Relaxed structures from a DFT study of W on Mo's site at the ⟨100⟩ edge dislocation in Mo (Im-3m)

They can include metastable forms and reference structures, such as a clean host or a free molecule. Learned potentials proposed many of the starting structures, and made any amorphous part.

The defect in the dipole's cell (Mo587W), relaxed in PBEsol with the first 380 atoms held:
588
Lattice="33.1361 0 0 0.0801 30.9729 2.2131 0 0 8.8525" pbc="T T T"
Mo 2.434 0.115 2.214
Mo 15.677 0.063 2.215
Mo 5.752 0.269 2.214
Mo 12.323 0.321 2.215
Mo 9.05 0.395 2.215
Mo 17.471 2.063 2.214
Mo 3.99 2.324 2.214
Mo 14.122 2.3 2.215
Mo 7.349 2.524 2.214
Mo 10.694 2.629 2.215
Mo 15.973 4.303 2.215
Mo 5.458 4.538 2.214
Mo 12.685 4.525 2.216
Mo 8.857 4.796 2.215
Mo 11.289 6.626 2.218
Mo 14.548 6.554 2.215
Mo 6.757 6.777 2.215
Mo 13.34 8.846 2.216
Mo 7.712 9.121 2.216
Mo 10.466 9.086 2.216
Mo 14.979 11.032 2.215
Mo 12.019 11.245 2.215
Mo 6.087 11.284 2.215
Mo 9.059 11.44 2.216
Mo 16.539 13.212 2.215
Mo 13.554 13.409 2.215
Mo 4.524 13.46 2.214
Mo 7.526 13.598 2.215
Mo 10.556 13.59 2.215
Mo 18.055 15.391 2.215
Mo 2.993 15.645 2.214
Mo 15.066 15.583 2.214
Mo 6.005 15.781 2.215
Mo 9.036 15.83 2.215
Mo 12.066 15.757 2.214
Mo 19.566 17.566 2.213
Mo 1.456 17.835 2.215
Mo 16.581 17.763 2.214
Mo 13.58 17.935 2.214
Mo 4.477 17.969 2.215
Mo 10.555 18.044 2.214
Mo 7.514 18.054 2.215
Mo 24.062 19.534 2.213
Mo 21.101 19.73 2.213
Mo 27.034 19.691 2.214
Mo 18.141 19.942 2.214
Mo 30.007 19.87 2.215
Mo 33.016 20.023 2.215
Mo 15.141 20.119 2.214
Mo 2.918 20.157 2.215
Mo 12.102 20.246 2.214
Mo 5.977 20.26 2.215
Mo 9.043 20.297 2.214
Mo 22.655 21.888 2.212
Mo 25.409 21.853 2.213
Mo 28.334 22.049 2.214
Mo 19.781 22.128 2.212
Mo 31.36 22.201 2.214
Mo 1.3 22.333 2.214
Mo 16.776 22.287 2.213
Mo 4.4 22.446 2.214
Mo 13.705 22.431 2.213
Mo 7.506 22.517 2.214
Mo 10.61 22.515 2.213
Mo 26.363 24.197 2.214
Mo 21.832 24.349 2.211
Mo 18.573 24.421 2.213
Mo 29.548 24.352 2.214
Mo 32.73 24.48 2.214
Mo 2.761 24.602 2.214
Mo 15.397 24.58 2.213
Mo 5.925 24.702 2.214
Mo 9.081 24.747 2.214
Mo 12.236 24.702 2.214
Mo 24.264 26.178 2.214
Mo 20.435 26.449 2.213
Mo 27.663 26.436 2.214
Mo 30.955 26.588 2.214
Mo 1.064 26.721 2.214
Mo 17.148 26.671 2.214
Mo 4.29 26.847 2.214
Mo 13.915 26.841 2.214
Mo 7.504 26.938 2.214
Mo 10.705 26.945 2.214
Mo 22.427 28.345 2.214
Mo 25.771 28.451 2.214
Mo 29.13 28.65 2.214
Mo 18.998 28.674 2.214
Mo 32.45 28.802 2.214
Mo 2.599 28.945 2.214
Mo 15.65 28.911 2.214
Mo 5.874 29.08 2.214
Mo 12.366 29.101 2.214
Mo 9.124 29.161 2.214
Mo 20.797 30.653 2.214
Mo 17.444 30.911 2.214
Mo 4.091 0.192 4.427
Mo 13.983 0.196 4.428
Mo 7.407 0.346 4.428
Mo 10.68 0.395 4.428
Mo 15.801 2.174 4.428
Mo 5.661 2.414 4.427
Mo 12.339 2.514 4.428
Mo 9 2.595 4.428
Mo 14.342 4.405 4.428
Mo 7.144 4.661 4.428
Mo 10.455 4.899 4.429
Mo 16.128 6.475 4.428
Mo 12.932 6.615 4.43
Mo 5.148 6.69 4.428
Mo 8.415 6.878 4.427
Mo 14.824 8.769 4.429
Mo 11.86 8.926 4.429
Mo 6.259 9.002 4.428
Mo 9.098 9.301 4.43
Mo 16.474 10.94 4.428
Mo 13.495 11.123 4.428
Mo 4.602 11.191 4.428
Mo 7.555 11.398 4.428
Mo 10.557 11.389 4.429
Mo 15.046 13.31 4.428
Mo 6.022 13.54 4.428
Mo 12.062 13.508 4.428
Mo 9.043 13.622 4.428
Mo 16.56 15.487 4.427
Mo 4.498 15.715 4.428
Mo 13.567 15.676 4.427
Mo 7.518 15.821 4.428
Mo 10.553 15.811 4.428
Mo 21.059 17.467 4.427
Mo 18.075 17.664 4.427
Mo 33.089 17.759 4.428
Mo 2.965 17.906 4.428
Mo 15.084 17.856 4.427
Mo 5.994 18.022 4.428
Mo 12.071 18.002 4.427
Mo 9.035 18.062 4.428
Mo 22.563 19.585 4.426
Mo 25.565 19.577 4.427
Mo 28.519 19.783 4.427
Mo 19.626 19.851 4.427
Mo 31.508 19.949 4.428
Mo 16.647 20.034 4.427
Mo 1.396 20.094 4.428
Mo 4.446 20.214 4.428
Mo 13.624 20.189 4.427
Mo 7.51 20.289 4.427
Mo 10.575 20.283 4.427
Mo 24.022 21.673 4.425
Mo 21.261 22.048 4.425
Mo 26.861 21.973 4.427
Mo 29.839 22.131 4.427
Mo 18.297 22.206 4.426
Mo 32.895 22.269 4.428
Mo 2.85 22.392 4.428
Mo 15.249 22.365 4.427
Mo 5.954 22.488 4.427
Mo 9.06 22.527 4.427
Mo 12.161 22.481 4.427
Mo 24.705 24.096 4.428
Mo 27.972 24.284 4.427
Mo 20.189 24.36 4.425
Mo 31.15 24.417 4.427
Mo 1.182 24.542 4.427
Mo 16.993 24.499 4.427
Mo 13.82 24.648 4.426
Mo 4.346 24.657 4.427
Mo 7.506 24.734 4.427
Mo 10.661 24.736 4.427
Mo 22.665 26.076 4.426
Mo 25.977 26.314 4.427
Mo 29.329 26.518 4.427
Mo 18.779 26.569 4.427
Mo 32.583 26.655 4.427
Mo 2.68 26.786 4.427
Mo 15.537 26.76 4.427
Mo 5.898 26.898 4.427
Mo 12.31 26.905 4.427
Mo 9.107 26.956 4.427
Mo 24.12 28.38 4.427
Mo 20.781 28.46 4.426
Mo 27.459 28.56 4.428
Mo 30.798 28.727 4.428
Mo 17.319 28.801 4.427
Mo 0.96 28.874 4.427
Mo 4.24 29.016 4.427
Mo 14.005 29.014 4.428
Mo 7.503 29.132 4.427
Mo 10.745 29.151 4.428
Mo 19.138 30.778 4.427
Mo 2.434 0.115 6.641
Mo 15.677 0.063 6.641
Mo 5.753 0.269 6.64
Mo 12.323 0.321 6.641
Mo 9.05 0.395 6.641
Mo 17.471 2.063 6.641
Mo 3.99 2.324 6.64
Mo 14.122 2.3 6.641
Mo 7.349 2.524 6.641
Mo 10.694 2.629 6.641
Mo 15.973 4.303 6.641
Mo 5.458 4.538 6.64
Mo 12.685 4.525 6.642
Mo 8.857 4.797 6.641
Mo 11.289 6.626 6.643
Mo 14.548 6.554 6.642
Mo 6.757 6.777 6.641
Mo 13.34 8.846 6.643
Mo 7.712 9.121 6.642
Mo 10.466 9.086 6.643
Mo 14.979 11.032 6.641
Mo 12.019 11.245 6.641
Mo 6.087 11.284 6.641
Mo 9.059 11.44 6.642
Mo 16.539 13.212 6.641
Mo 13.554 13.409 6.641
Mo 4.524 13.46 6.64
Mo 7.526 13.598 6.641
Mo 10.556 13.59 6.641
Mo 18.055 15.391 6.641
Mo 2.993 15.645 6.641
Mo 15.066 15.583 6.64
Mo 6.005 15.781 6.641
Mo 9.036 15.83 6.641
Mo 12.066 15.757 6.641
Mo 19.566 17.566 6.64
Mo 1.456 17.835 6.641
Mo 16.581 17.763 6.64
Mo 13.58 17.935 6.64
Mo 4.477 17.969 6.641
Mo 10.555 18.044 6.64
Mo 7.514 18.054 6.641
Mo 24.062 19.534 6.639
Mo 21.101 19.73 6.64
Mo 27.034 19.691 6.64
Mo 18.141 19.942 6.64
Mo 30.007 19.87 6.641
Mo 33.016 20.023 6.641
Mo 15.141 20.119 6.64
Mo 2.918 20.157 6.641
Mo 12.102 20.246 6.64
Mo 5.977 20.26 6.641
Mo 9.043 20.297 6.64
Mo 22.655 21.888 6.638
Mo 25.409 21.853 6.639
Mo 28.334 22.049 6.641
Mo 19.781 22.128 6.638
Mo 31.36 22.201 6.641
Mo 1.3 22.333 6.641
Mo 16.776 22.287 6.639
Mo 4.4 22.446 6.641
Mo 13.705 22.431 6.64
Mo 7.506 22.517 6.64
Mo 10.61 22.515 6.64
Mo 26.363 24.197 6.64
Mo 21.832 24.348 6.638
Mo 18.573 24.421 6.639
Mo 29.548 24.352 6.64
Mo 32.73 24.48 6.64
Mo 2.761 24.602 6.641
Mo 15.397 24.58 6.64
Mo 5.925 24.702 6.64
Mo 9.081 24.747 6.64
Mo 12.236 24.702 6.64
Mo 24.264 26.178 6.64
Mo 20.435 26.449 6.639
Mo 27.662 26.436 6.641
Mo 30.955 26.588 6.64
Mo 1.064 26.721 6.64
Mo 17.148 26.671 6.64
Mo 4.29 26.847 6.64
Mo 13.915 26.841 6.64
Mo 7.504 26.938 6.64
Mo 10.705 26.945 6.64
Mo 22.427 28.345 6.64
Mo 25.771 28.451 6.64
Mo 29.13 28.65 6.641
Mo 18.998 28.674 6.64
Mo 32.45 28.802 6.641
Mo 2.599 28.945 6.64
Mo 15.65 28.911 6.64
Mo 5.874 29.08 6.64
Mo 12.366 29.101 6.641
Mo 9.124 29.161 6.64
Mo 20.797 30.653 6.64
Mo 17.444 30.911 6.64
Mo 4.091 0.192 8.854
Mo 13.983 0.196 8.854
Mo 7.407 0.346 8.854
Mo 10.68 0.395 8.855
Mo 15.801 2.174 8.855
Mo 5.661 2.414 8.854
Mo 12.339 2.514 8.855
Mo 9 2.595 8.855
Mo 14.341 4.405 8.855
Mo 7.144 4.661 8.855
Mo 10.456 4.897 8.856
Mo 16.128 6.475 8.855
Mo 12.932 6.615 8.857
Mo 5.148 6.69 8.855
Mo 8.415 6.878 8.854
Mo 14.824 8.769 8.856
Mo 11.86 8.926 8.856
Mo 6.259 9.002 8.855
Mo 9.098 9.301 8.856
Mo 16.474 10.94 8.855
Mo 13.495 11.123 8.855
Mo 4.602 11.192 8.854
Mo 7.555 11.398 8.854
Mo 10.557 11.389 8.855
Mo 15.046 13.31 8.855
Mo 6.022 13.54 8.855
Mo 12.062 13.508 8.855
Mo 9.043 13.622 8.855
Mo 16.56 15.487 8.854
Mo 4.498 15.715 8.855
Mo 13.567 15.676 8.854
Mo 7.518 15.821 8.855
Mo 10.553 15.811 8.854
Mo 21.059 17.467 8.853
Mo 18.075 17.664 8.854
Mo 33.089 17.759 8.855
Mo 2.965 17.906 8.854
Mo 15.084 17.856 8.854
Mo 5.994 18.022 8.855
Mo 12.071 18.002 8.854
Mo 9.035 18.062 8.854
Mo 22.563 19.585 8.853
Mo 25.565 19.577 8.854
Mo 28.519 19.783 8.854
Mo 19.626 19.851 8.853
Mo 31.508 19.949 8.854
Mo 16.647 20.034 8.854
Mo 1.396 20.094 8.855
Mo 4.446 20.214 8.854
Mo 13.624 20.189 8.854
Mo 7.51 20.289 8.854
Mo 10.575 20.283 8.854
Mo 24.022 21.673 8.852
Mo 21.261 22.048 8.852
Mo 26.862 21.973 8.853
Mo 29.839 22.131 8.854
Mo 18.297 22.206 8.853
Mo 32.895 22.269 8.854
Mo 2.85 22.392 8.854
Mo 15.249 22.365 8.853
Mo 5.954 22.488 8.854
Mo 9.06 22.527 8.854
Mo 12.161 22.481 8.854
Mo 24.705 24.096 8.854
Mo 27.972 24.284 8.854
Mo 20.189 24.36 8.852
Mo 31.15 24.417 8.854
Mo 1.182 24.542 8.854
Mo 16.992 24.499 8.854
Mo 13.82 24.648 8.853
Mo 4.346 24.657 8.854
Mo 7.506 24.734 8.854
Mo 10.661 24.736 8.853
Mo 22.666 26.076 8.853
Mo 25.977 26.314 8.854
Mo 29.329 26.518 8.854
Mo 18.779 26.569 8.853
Mo 32.583 26.655 8.854
Mo 2.68 26.786 8.854
Mo 15.537 26.76 8.854
Mo 5.898 26.898 8.854
Mo 12.31 26.905 8.854
Mo 9.107 26.956 8.854
Mo 24.121 28.38 8.854
Mo 20.781 28.46 8.853
Mo 27.459 28.56 8.855
Mo 30.798 28.727 8.854
Mo 17.319 28.801 8.854
Mo 0.96 28.874 8.854
Mo 4.24 29.016 8.854
Mo 14.005 29.014 8.854
Mo 7.503 29.132 8.854
Mo 10.745 29.151 8.854
Mo 19.138 30.778 8.854
Mo 23.997 1.814 2.215
Mo 20.755 1.873 2.214
Mo 27.247 1.894 2.215
Mo 30.522 2.029 2.215
Mo 0.67 2.172 2.214
Mo 22.416 4.029 2.215
Mo 25.617 4.036 2.215
Mo 19.206 4.133 2.215
Mo 28.831 4.127 2.215
Mo 32.057 4.253 2.215
Mo 2.166 4.386 2.215
Mo 24.038 6.227 2.215
Mo 20.884 6.273 2.215
Mo 27.196 6.273 2.216
Mo 17.724 6.394 2.216
Mo 30.361 6.371 2.214
Mo 0.391 6.494 2.215
Mo 3.573 6.622 2.215
Mo 19.415 8.543 2.216
Mo 22.51 8.459 2.216
Mo 25.612 8.458 2.214
Mo 28.723 8.529 2.214
Mo 31.821 8.642 2.215
Mo 16.344 8.687 2.215
Mo 1.761 8.773 2.215
Mo 4.787 8.926 2.214
Mo 21.018 10.728 2.215
Mo 24.077 10.679 2.214
Mo 27.144 10.715 2.215
Mo 30.204 10.818 2.214
Mo 17.98 10.856 2.215
Mo 0.105 10.952 2.214
Mo 3.114 11.105 2.214
Mo 22.565 12.931 2.215
Mo 25.606 12.921 2.215
Mo 19.54 13.039 2.215
Mo 28.644 13.006 2.214
Mo 31.664 13.14 2.215
Mo 1.532 13.295 2.214
Mo 24.084 15.144 2.214
Mo 21.055 15.218 2.214
Mo 27.115 15.194 2.214
Mo 30.127 15.33 2.214
Mo 33.128 15.487 2.215
Mo 22.564 17.384 2.214
Mo 25.594 17.376 2.214
Mo 28.596 17.515 2.215
Mo 31.589 17.68 2.215
Mo 24.071 30.579 2.214
Mo 27.368 30.705 2.215
Mo 30.687 30.858 2.215
Mo 0.778 0.037 4.427
Mo 22.375 1.823 4.428
Mo 25.617 1.842 4.428
Mo 19.115 1.96 4.427
Mo 28.882 1.958 4.428
Mo 32.162 2.099 4.428
Mo 2.322 2.247 4.427
Mo 24.013 4.017 4.428
Mo 20.811 4.069 4.428
Mo 27.223 4.075 4.428
Mo 17.584 4.214 4.428
Mo 30.441 4.187 4.428
Mo 0.538 4.319 4.428
Mo 3.791 4.456 4.427
Mo 22.459 6.238 4.429
Mo 25.614 6.239 4.429
Mo 19.301 6.326 4.429
Mo 28.776 6.315 4.428
Mo 31.939 6.432 4.428
Mo 1.97 6.557 4.428
Mo 24.061 8.447 4.429
Mo 20.96 8.493 4.429
W 27.167 8.486 4.429
Mo 17.872 8.609 4.428
Mo 30.271 8.582 4.428
Mo 0.225 8.705 4.428
Mo 3.281 8.844 4.428
Mo 22.545 10.692 4.428
Mo 25.609 10.688 4.428
Mo 19.496 10.786 4.428
Mo 28.676 10.763 4.428
Mo 31.726 10.881 4.428
Mo 1.613 11.026 4.428
Mo 24.085 12.913 4.427
Mo 21.049 12.972 4.428
Mo 27.127 12.954 4.428
Mo 18.036 13.118 4.428
Mo 30.156 13.069 4.428
Mo 0.031 13.216 4.427
Mo 3.028 13.378 4.427
Mo 22.567 15.164 4.427
Mo 25.603 15.154 4.427
Mo 19.553 15.299 4.428
Mo 28.623 15.259 4.427
Mo 31.628 15.408 4.428
Mo 1.493 15.567 4.428
Mo 24.077 17.353 4.427
Mo 27.098 17.434 4.427
Mo 30.093 17.597 4.428
Mo 22.441 30.579 4.427
Mo 25.714 30.628 4.427
Mo 29.029 30.781 4.428
Mo 32.343 30.936 4.428
Mo 23.997 1.813 6.641
Mo 20.755 1.873 6.641
Mo 27.247 1.894 6.641
Mo 30.522 2.029 6.641
Mo 0.67 2.172 6.641
Mo 22.416 4.029 6.641
Mo 25.617 4.035 6.642
Mo 19.206 4.133 6.641
Mo 28.831 4.127 6.641
Mo 32.057 4.253 6.641
Mo 2.166 4.386 6.641
Mo 24.038 6.227 6.643
Mo 20.884 6.272 6.641
Mo 27.196 6.273 6.641
Mo 17.724 6.394 6.642
Mo 30.361 6.371 6.642
Mo 0.391 6.494 6.641
Mo 3.573 6.622 6.641
Mo 19.415 8.543 6.641
Mo 22.51 8.459 6.642
Mo 25.612 8.458 6.644
Mo 28.723 8.529 6.643
Mo 31.821 8.642 6.641
Mo 16.344 8.687 6.642
Mo 1.761 8.773 6.641
Mo 4.787 8.926 6.641
Mo 21.018 10.729 6.642
Mo 24.076 10.679 6.642
Mo 27.144 10.715 6.641
Mo 30.204 10.819 6.642
Mo 17.98 10.856 6.641
Mo 0.105 10.952 6.641
Mo 3.114 11.105 6.64
Mo 22.565 12.931 6.641
Mo 25.606 12.921 6.641
Mo 19.54 13.039 6.641
Mo 28.644 13.006 6.641
Mo 31.664 13.14 6.641
Mo 1.531 13.295 6.641
Mo 24.084 15.144 6.641
Mo 21.055 15.217 6.641
Mo 27.115 15.194 6.64
Mo 30.127 15.33 6.641
Mo 33.128 15.487 6.641
Mo 22.564 17.384 6.64
Mo 25.594 17.376 6.641
Mo 28.596 17.515 6.641
Mo 31.589 17.68 6.641
Mo 24.071 30.58 6.641
Mo 27.368 30.705 6.641
Mo 30.687 30.859 6.641
Mo 0.778 0.038 8.854
Mo 22.375 1.823 8.854
Mo 25.617 1.842 8.854
Mo 19.116 1.961 8.854
Mo 28.881 1.958 8.855
Mo 32.161 2.1 8.854
Mo 2.322 2.247 8.854
Mo 24.013 4.017 8.855
Mo 20.811 4.069 8.854
Mo 27.222 4.077 8.855
Mo 17.583 4.215 8.854
Mo 30.441 4.188 8.854
Mo 0.538 4.319 8.854
Mo 3.792 4.456 8.854
Mo 22.459 6.238 8.855
Mo 25.615 6.24 8.855
Mo 19.3 6.326 8.855
Mo 28.775 6.317 8.854
Mo 31.939 6.432 8.855
Mo 1.971 6.558 8.854
Mo 24.059 8.447 8.856
Mo 20.959 8.493 8.855
Mo 27.167 8.486 8.855
Mo 17.872 8.609 8.855
Mo 30.273 8.582 8.854
Mo 0.226 8.705 8.854
Mo 3.281 8.844 8.854
Mo 22.545 10.691 8.855
Mo 25.61 10.686 8.855
Mo 19.496 10.786 8.855
Mo 28.675 10.761 8.854
Mo 31.725 10.881 8.854
Mo 1.613 11.026 8.854
Mo 24.085 12.912 8.854
Mo 21.05 12.973 8.854
Mo 27.127 12.952 8.854
Mo 18.036 13.118 8.854
Mo 30.156 13.069 8.854
Mo 0.031 13.216 8.854
Mo 3.028 13.378 8.853
Mo 22.567 15.164 8.854
Mo 25.603 15.154 8.854
Mo 19.554 15.299 8.854
Mo 28.622 15.259 8.854
Mo 31.628 15.408 8.854
Mo 1.492 15.567 8.854
Mo 24.077 17.353 8.853
Mo 27.098 17.434 8.853
Mo 30.093 17.597 8.855
Mo 22.441 30.579 8.854
Mo 25.714 30.628 8.854
Mo 29.029 30.782 8.854
Mo 32.343 30.936 8.854

The defect in the perfect supercell (Mo251W), relaxed in PBEsol with the first 48 atoms held:
252
Lattice="21.9088 0 0 10.9544 19.9182 0 0 0 8.8525" pbc="T T T"
Mo 10.954 2.213 0
Mo 10.954 6.639 0
Mo 6.26 8.853 0
Mo 9.39 8.853 0
Mo 12.519 8.853 0
Mo 17.214 11.066 0
Mo 20.344 11.066 0
Mo 23.474 11.066 0
Mo 26.604 11.066 0
Mo 21.909 13.279 0
Mo 21.909 17.705 0
Mo 10.954 0 2.213
Mo 10.954 4.426 2.213
Mo 9.39 6.639 2.213
Mo 12.519 6.639 2.213
Mo 7.825 8.853 2.213
Mo 10.954 8.853 2.213
Mo 14.084 8.853 2.213
Mo 18.779 11.066 2.213
Mo 21.909 11.066 2.213
Mo 25.039 11.066 2.213
Mo 20.344 13.279 2.213
Mo 23.474 13.279 2.213
Mo 21.909 15.492 2.213
Mo 10.954 2.213 4.426
Mo 10.954 6.639 4.426
Mo 6.26 8.853 4.426
Mo 9.39 8.853 4.426
Mo 12.519 8.853 4.426
Mo 17.214 11.066 4.426
Mo 20.344 11.066 4.426
Mo 23.474 11.066 4.426
Mo 26.604 11.066 4.426
Mo 21.909 13.279 4.426
Mo 21.909 17.705 4.426
Mo 10.954 0 6.639
Mo 10.954 4.426 6.639
Mo 9.39 6.639 6.639
Mo 12.519 6.639 6.639
Mo 7.825 8.853 6.639
Mo 10.954 8.853 6.639
Mo 14.084 8.853 6.639
Mo 18.779 11.066 6.639
Mo 21.909 11.066 6.639
Mo 25.039 11.066 6.639
Mo 20.344 13.279 6.639
Mo 23.474 13.279 6.639
Mo 21.909 15.492 6.639
W 0 0.001 -0.001
Mo 6.259 0 -0.001
Mo 9.389 0 0
Mo 12.519 0 0
Mo 15.649 0 0
Mo 18.779 0.001 0
Mo 1.566 2.216 -0.001
Mo 4.695 2.214 -0.001
Mo 7.825 2.213 -0.001
Mo 14.084 2.213 0
Mo 17.213 2.214 0
Mo 20.342 2.216 0
Mo 3.131 4.428 -0.001
Mo 6.26 4.426 -0.001
Mo 9.389 4.426 0
Mo 12.519 4.426 0
Mo 15.649 4.427 0
Mo 18.778 4.428 0
Mo 21.909 4.429 0
Mo 4.695 6.64 0
Mo 7.825 6.64 0
Mo 14.084 6.64 0
Mo 17.213 6.641 0
Mo 20.344 6.64 0
Mo 23.474 6.64 0
Mo 15.649 8.853 0
Mo 18.779 8.853 0
Mo 21.909 8.853 0
Mo 25.039 8.853 0
Mo 7.825 11.066 0
Mo 10.954 11.066 0
Mo 14.084 11.066 0
Mo 9.389 13.279 -0.001
Mo 12.52 13.279 0
Mo 15.649 13.278 -0.001
Mo 18.779 13.279 0
Mo 25.039 13.279 0
Mo 28.168 13.279 0
Mo 10.954 15.49 -0.001
Mo 14.085 15.491 -0.001
Mo 17.214 15.492 -0.001
Mo 20.344 15.492 0
Mo 23.474 15.492 0
Mo 26.604 15.492 0
Mo 29.733 15.492 -0.001
Mo 18.779 17.705 -0.001
Mo 25.038 17.705 0
Mo 28.168 17.705 0
Mo 31.297 17.704 -0.001
Mo 1.566 0 2.213
Mo 4.695 0 2.212
Mo 7.825 0 2.212
Mo 14.084 0 2.213
Mo 17.213 0 2.213
Mo 20.342 0.001 2.214
Mo 3.131 2.215 2.213
Mo 6.26 2.213 2.213
Mo 9.389 2.213 2.213
Mo 12.519 2.213 2.213
Mo 15.649 2.214 2.213
Mo 18.777 2.215 2.214
Mo 21.909 2.213 2.212
Mo 4.695 4.427 2.213
Mo 7.825 4.426 2.213
Mo 14.084 4.427 2.213
Mo 17.214 4.427 2.213
Mo 20.344 4.427 2.213
Mo 23.474 4.427 2.213
Mo 6.26 6.64 2.213
Mo 15.649 6.64 2.213
Mo 18.779 6.64 2.213
Mo 21.909 6.64 2.213
Mo 25.039 6.64 2.213
Mo 17.214 8.853 2.213
Mo 20.344 8.853 2.213
Mo 23.474 8.853 2.213
Mo 26.604 8.853 2.213
Mo 6.26 11.066 2.213
Mo 9.389 11.066 2.213
Mo 12.519 11.066 2.213
Mo 15.649 11.066 2.213
Mo 7.825 13.279 2.213
Mo 10.954 13.279 2.213
Mo 14.084 13.279 2.213
Mo 17.214 13.279 2.213
Mo 26.604 13.279 2.213
Mo 9.389 15.492 2.213
Mo 12.519 15.492 2.213
Mo 15.649 15.492 2.212
Mo 18.779 15.492 2.213
Mo 25.039 15.492 2.213
Mo 28.168 15.492 2.213
Mo 10.955 17.706 2.212
Mo 14.085 17.704 2.213
Mo 17.214 17.705 2.212
Mo 20.344 17.705 2.213
Mo 23.474 17.705 2.213
Mo 26.603 17.705 2.213
Mo 29.732 17.704 2.213
Mo 0 0.001 4.426
Mo 3.132 0 4.425
Mo 6.26 0 4.426
Mo 9.39 0 4.426
Mo 12.519 0 4.426
Mo 15.649 0 4.426
Mo 18.777 0 4.426
Mo 1.565 2.214 4.426
Mo 4.695 2.214 4.426
Mo 7.825 2.213 4.426
Mo 14.084 2.213 4.426
Mo 17.213 2.214 4.426
Mo 20.344 2.214 4.426
Mo 3.13 4.427 4.426
Mo 6.26 4.427 4.426
Mo 9.389 4.426 4.426
Mo 12.519 4.426 4.426
Mo 15.649 4.427 4.426
Mo 18.779 4.427 4.426
Mo 21.909 4.426 4.426
Mo 4.695 6.64 4.426
Mo 7.825 6.64 4.426
Mo 14.084 6.64 4.426
Mo 17.214 6.64 4.426
Mo 20.344 6.64 4.426
Mo 23.474 6.64 4.426
Mo 15.649 8.853 4.426
Mo 18.779 8.853 4.426
Mo 21.909 8.853 4.426
Mo 25.039 8.853 4.426
Mo 7.825 11.066 4.426
Mo 10.954 11.066 4.426
Mo 14.084 11.066 4.426
Mo 9.39 13.279 4.426
Mo 12.519 13.279 4.426
Mo 15.649 13.279 4.426
Mo 18.779 13.279 4.426
Mo 25.039 13.279 4.426
Mo 28.169 13.279 4.426
Mo 10.955 15.493 4.425
Mo 14.084 15.492 4.426
Mo 17.214 15.492 4.426
Mo 20.344 15.492 4.426
Mo 23.474 15.492 4.426
Mo 26.604 15.492 4.426
Mo 29.733 15.492 4.426
Mo 12.52 17.705 4.425
Mo 15.65 17.705 4.425
Mo 18.779 17.705 4.426
Mo 25.038 17.705 4.426
Mo 28.168 17.706 4.426
Mo 31.298 17.705 4.425
Mo 1.567 0 6.637
Mo 4.696 0 6.638
Mo 7.825 0 6.639
Mo 14.084 0 6.64
Mo 17.213 0 6.639
Mo 20.342 0.001 6.637
Mo 3.131 2.215 6.638
Mo 6.26 2.213 6.639
Mo 9.389 2.213 6.639
Mo 12.519 2.213 6.639
Mo 15.649 2.214 6.639
Mo 18.778 2.215 6.638
Mo 21.909 2.214 6.639
Mo 4.695 4.427 6.639
Mo 7.825 4.427 6.639
Mo 14.084 4.426 6.639
Mo 17.213 4.427 6.639
Mo 20.344 4.428 6.639
Mo 23.474 4.427 6.639
Mo 6.26 6.64 6.639
Mo 15.649 6.64 6.639
Mo 18.779 6.64 6.639
Mo 21.909 6.64 6.639
Mo 25.039 6.64 6.639
Mo 17.214 8.853 6.639
Mo 20.344 8.853 6.639
Mo 23.474 8.853 6.639
Mo 26.604 8.853 6.639
Mo 6.26 11.066 6.639
Mo 9.389 11.066 6.639
Mo 12.519 11.066 6.639
Mo 15.649 11.066 6.639
Mo 7.825 13.279 6.639
Mo 10.954 13.279 6.639
Mo 14.084 13.279 6.639
Mo 17.214 13.279 6.639
Mo 26.604 13.279 6.639
Mo 9.389 15.492 6.639
Mo 12.52 15.492 6.638
Mo 15.649 15.492 6.639
Mo 18.779 15.492 6.639
Mo 25.039 15.492 6.639
Mo 28.168 15.492 6.639
Mo 10.955 17.706 6.639
Mo 14.086 17.704 6.638
Mo 17.215 17.705 6.639
Mo 20.344 17.705 6.639
Mo 23.474 17.705 6.639
Mo 26.603 17.705 6.639
Mo 29.732 17.705 6.638
Mo 3.13 0 8.852
Mo 12.521 17.703 8.852
Mo 15.65 17.705 8.852
